Relaxed structures from a DFT study of Al(C2H5) adsorbed on Al/Sc-terminated Al3Sc(111)

They can include metastable forms and reference structures, such as a clean host or a free molecule. Learned potentials proposed many of the starting structures, and made any amorphous part.

A slab (Al49C2H5Sc16), relaxed in rev-vdW-DF2 with the first 32 atoms held:
72
Lattice="11.5808 0 0 -5.7904 10.0292 0 0 0 25" pbc="T T F"
Sc 0 0 6
Al 2.895 0 6
Sc 5.79 0 6
Al 8.686 0 6
Al -1.448 2.507 6
Al 1.448 2.507 6
Al 4.343 2.507 6
Al 7.238 2.507 6
Sc -2.895 5.015 6
Al 0 5.015 6
Sc 2.895 5.015 6
Al 5.79 5.015 6
Al -4.343 7.522 6
Al -1.448 7.522 6
Al 1.448 7.522 6
Al 4.343 7.522 6
Al 1.448 0.836 8.364
Al 4.343 0.836 8.364
Al 7.238 0.836 8.364
Al 10.133 0.836 8.364
Sc 0 3.343 8.364
Al 2.895 3.343 8.364
Sc 5.79 3.343 8.364
Al 8.686 3.343 8.364
Al -1.448 5.85 8.364
Al 1.448 5.85 8.364
Al 4.343 5.85 8.364
Al 7.238 5.85 8.364
Sc -2.895 8.358 8.364
Al 0 8.358 8.364
Sc 2.895 8.358 8.364
Al 5.79 8.358 8.364
Sc 2.892 1.681 10.713
Sc 8.681 1.674 10.705
Sc 0.006 6.682 10.713
Sc 5.78 6.685 10.717
Al -0.01 1.702 10.775
Al 5.793 1.702 10.769
Al -1.434 4.162 10.767
Al 1.413 4.161 10.773
Al 4.367 4.165 10.769
Al 7.214 4.163 10.77
Al -2.898 6.716 10.77
Al 2.893 6.725 10.773
Al -4.321 9.181 10.774
Al -1.472 9.182 10.764
Al 1.47 9.19 10.766
Al 4.312 9.188 10.775
Al 2.892 0.167 13.141
Sc -2.898 5.033 13.091
Sc 2.89 5.016 13.06
Al -1.291 7.434 13.149
Sc -5.774 10.019 13.099
Sc -0.017 10.022 13.089
Al -1.444 2.515 13.245
Al 1.407 2.546 13.243
Al 4.38 2.546 13.235
Al 7.232 2.51 13.246
Al 0.003 4.95 13.226
Al 5.773 4.954 13.232
Al 7.075 7.434 13.16
Al 4.283 7.54 13.242
Al 1.503 7.551 13.227
Al 2.889 10.024 13.245
Al -2.908 8.354 14.969
H 4.424 0.208 16.923
C -2.685 8.482 16.933
H -0.5 8.69 16.927
H -3.565 9.002 17.347
C -1.388 9.209 17.319
H -2.702 7.461 17.351
H -1.27 9.278 18.413

A slab (Al49C2H5Sc16), relaxed in rev-vdW-DF2 with the first 32 atoms held:
72
Lattice="11.5808 0 0 -5.7904 10.0292 0 0 0 25" pbc="T T F"
Sc 0 0 6
Al 2.895 0 6
Sc 5.79 0 6
Al 8.686 0 6
Al -1.448 2.507 6
Al 1.448 2.507 6
Al 4.343 2.507 6
Al 7.238 2.507 6
Sc -2.895 5.015 6
Al 0 5.015 6
Sc 2.895 5.015 6
Al 5.79 5.015 6
Al -4.343 7.522 6
Al -1.448 7.522 6
Al 1.448 7.522 6
Al 4.343 7.522 6
Al 1.448 0.836 8.364
Al 4.343 0.836 8.364
Al 7.238 0.836 8.364
Al 10.133 0.836 8.364
Sc 0 3.343 8.364
Al 2.895 3.343 8.364
Sc 5.79 3.343 8.364
Al 8.686 3.343 8.364
Al -1.448 5.85 8.364
Al 1.448 5.85 8.364
Al 4.343 5.85 8.364
Al 7.238 5.85 8.364
Sc -2.895 8.358 8.364
Al 0 8.358 8.364
Sc 2.895 8.358 8.364
Al 5.79 8.358 8.364
Sc 2.891 1.682 10.713
Sc 8.681 1.674 10.706
Sc 0.006 6.683 10.713
Sc 5.78 6.685 10.717
Al -0.01 1.702 10.775
Al 5.793 1.702 10.769
Al -1.434 4.162 10.767
Al 1.413 4.161 10.773
Al 4.367 4.165 10.769
Al 7.215 4.163 10.77
Al -2.898 6.717 10.77
Al 2.893 6.725 10.773
Al -4.321 9.181 10.774
Al -1.472 9.182 10.764
Al 1.47 9.19 10.766
Al 4.312 9.188 10.775
Al 2.892 0.167 13.14
Sc -2.898 5.034 13.092
Sc 2.89 5.016 13.06
Sc -5.774 10.02 13.098
Sc -0.017 10.022 13.089
Al -1.444 2.515 13.245
Al 1.407 2.546 13.244
Al 4.379 2.547 13.235
Al 7.232 2.51 13.246
Al 0.003 4.95 13.226
Al 5.773 4.955 13.233
Al -1.291 7.435 13.151
Al 7.076 7.434 13.16
Al 4.283 7.54 13.242
Al 1.504 7.552 13.228
Al 2.889 10.024 13.246
Al -2.907 8.355 14.969
H 4.29 0.309 16.928
C -2.695 8.496 16.933
H -0.529 8.855 16.928
H -2.641 7.477 17.35
H -3.608 8.954 17.348
C -1.451 9.311 17.322
H -1.337 9.385 18.416

A slab (Al49C2H5Sc16), relaxed in rev-vdW-DF2 with the first 32 atoms held:
72
Lattice="11.5808 0 0 -5.7904 10.0292 0 0 0 25" pbc="T T F"
Sc 0 0 6
Al 2.895 0 6
Sc 5.79 0 6
Al 8.686 0 6
Al -1.448 2.507 6
Al 1.448 2.507 6
Al 4.343 2.507 6
Al 7.238 2.507 6
Sc -2.895 5.015 6
Al 0 5.015 6
Sc 2.895 5.015 6
Al 5.79 5.015 6
Al -4.343 7.522 6
Al -1.448 7.522 6
Al 1.448 7.522 6
Al 4.343 7.522 6
Al 1.448 0.836 8.364
Al 4.343 0.836 8.364
Al 7.238 0.836 8.364
Al 10.133 0.836 8.364
Sc 0 3.343 8.364
Al 2.895 3.343 8.364
Sc 5.79 3.343 8.364
Al 8.686 3.343 8.364
Al -1.448 5.85 8.364
Al 1.448 5.85 8.364
Al 4.343 5.85 8.364
Al 7.238 5.85 8.364
Sc -2.895 8.358 8.364
Al 0 8.358 8.364
Sc 2.895 8.358 8.364
Al 5.79 8.358 8.364
Sc 2.888 1.675 10.698
Sc 8.688 1.674 10.698
Sc -0.001 6.682 10.699
Sc 5.79 6.684 10.715
Al -0.004 1.698 10.793
Al 5.788 1.708 10.774
Al -1.433 4.17 10.793
Al 1.423 4.169 10.793
Al 4.346 4.164 10.763
Al 7.229 4.162 10.766
Al -2.887 6.701 10.764
Al 2.882 6.701 10.765
Al -4.33 9.197 10.761
Al -1.482 9.177 10.774
Al 1.473 9.178 10.77
Al 4.323 9.196 10.764
Sc 5.79 0 13.05
Al 5.785 4.805 13.139
Sc 2.918 5.028 13.112
Sc 8.656 5.032 13.119
Al -4.17 7.63 13.119
Al 4.175 7.62 13.125
Sc 5.79 10.002 13.111
Al 2.912 0.024 13.246
Al 8.658 0.02 13.238
Al 4.327 2.478 13.243
Al 7.254 2.467 13.246
Al -0.008 4.991 13.25
Al -1.408 7.529 13.248
Al 1.416 7.535 13.237
Al -1.431 2.526 13.251
Al 1.43 2.517 13.258
Al 5.811 6.676 14.935
H -4.999 9.027 16.83
H 4.809 8.957 16.8
C 5.773 6.987 16.897
C 5.708 8.486 17.229
H 4.905 6.453 17.317
H 6.672 6.525 17.339
H 5.683 8.665 18.316

A slab (Al49C2H5Sc16), relaxed in rev-vdW-DF2 with the first 32 atoms held:
72
Lattice="11.5808 0 0 -5.7904 10.0292 0 0 0 25" pbc="T T F"
Sc 0 0 6
Al 2.895 0 6
Sc 5.79 0 6
Al 8.686 0 6
Al -1.448 2.507 6
Al 1.448 2.507 6
Al 4.343 2.507 6
Al 7.238 2.507 6
Sc -2.895 5.015 6
Al 0 5.015 6
Sc 2.895 5.015 6
Al 5.79 5.015 6
Al -4.343 7.522 6
Al -1.448 7.522 6
Al 1.448 7.522 6
Al 4.343 7.522 6
Al 1.448 0.836 8.364
Al 4.343 0.836 8.364
Al 7.238 0.836 8.364
Al 10.133 0.836 8.364
Sc 0 3.343 8.364
Al 2.895 3.343 8.364
Sc 5.79 3.343 8.364
Al 8.686 3.343 8.364
Al -1.448 5.85 8.364
Al 1.448 5.85 8.364
Al 4.343 5.85 8.364
Al 7.238 5.85 8.364
Sc -2.895 8.358 8.364
Al 0 8.358 8.364
Sc 2.895 8.358 8.364
Al 5.79 8.358 8.364
Sc 2.893 1.667 10.698
Sc 8.683 1.673 10.715
Sc -0.008 6.691 10.698
Sc 5.793 6.69 10.698
Al 0.008 1.687 10.763
Al 5.776 1.688 10.766
Al -1.435 4.183 10.762
Al 1.413 4.162 10.774
Al 4.367 4.165 10.77
Al 7.217 4.183 10.767
Al -2.899 6.712 10.793
Al 2.892 6.724 10.774
Al -4.327 9.185 10.792
Al -1.472 9.184 10.793
Al 1.45 9.181 10.762
Al 4.334 9.179 10.763
Sc 5.814 0.013 13.112
Sc 11.552 0.017 13.118
Al -1.274 2.612 13.12
Al 7.064 2.608 13.145
Sc 2.894 5.015 13.05
Sc 8.686 4.987 13.112
Al 2.891 9.826 13.119
Al 1.486 2.514 13.249
Al 4.308 2.519 13.235
Al 0.017 5.04 13.245
Al 5.762 5.039 13.235
Al 1.434 7.494 13.245
Al 4.356 7.485 13.249
Al -4.326 7.54 13.251
Al -1.464 7.531 13.256
Al -2.903 10.005 13.25
Al 8.704 1.66 14.934
H -0.465 1.219 16.849
H 4.398 9.736 16.848
C 8.941 1.512 16.901
C 10.215 0.731 17.255
H 8.048 1.023 17.324
H 8.973 2.53 17.325
H 10.354 0.645 18.345
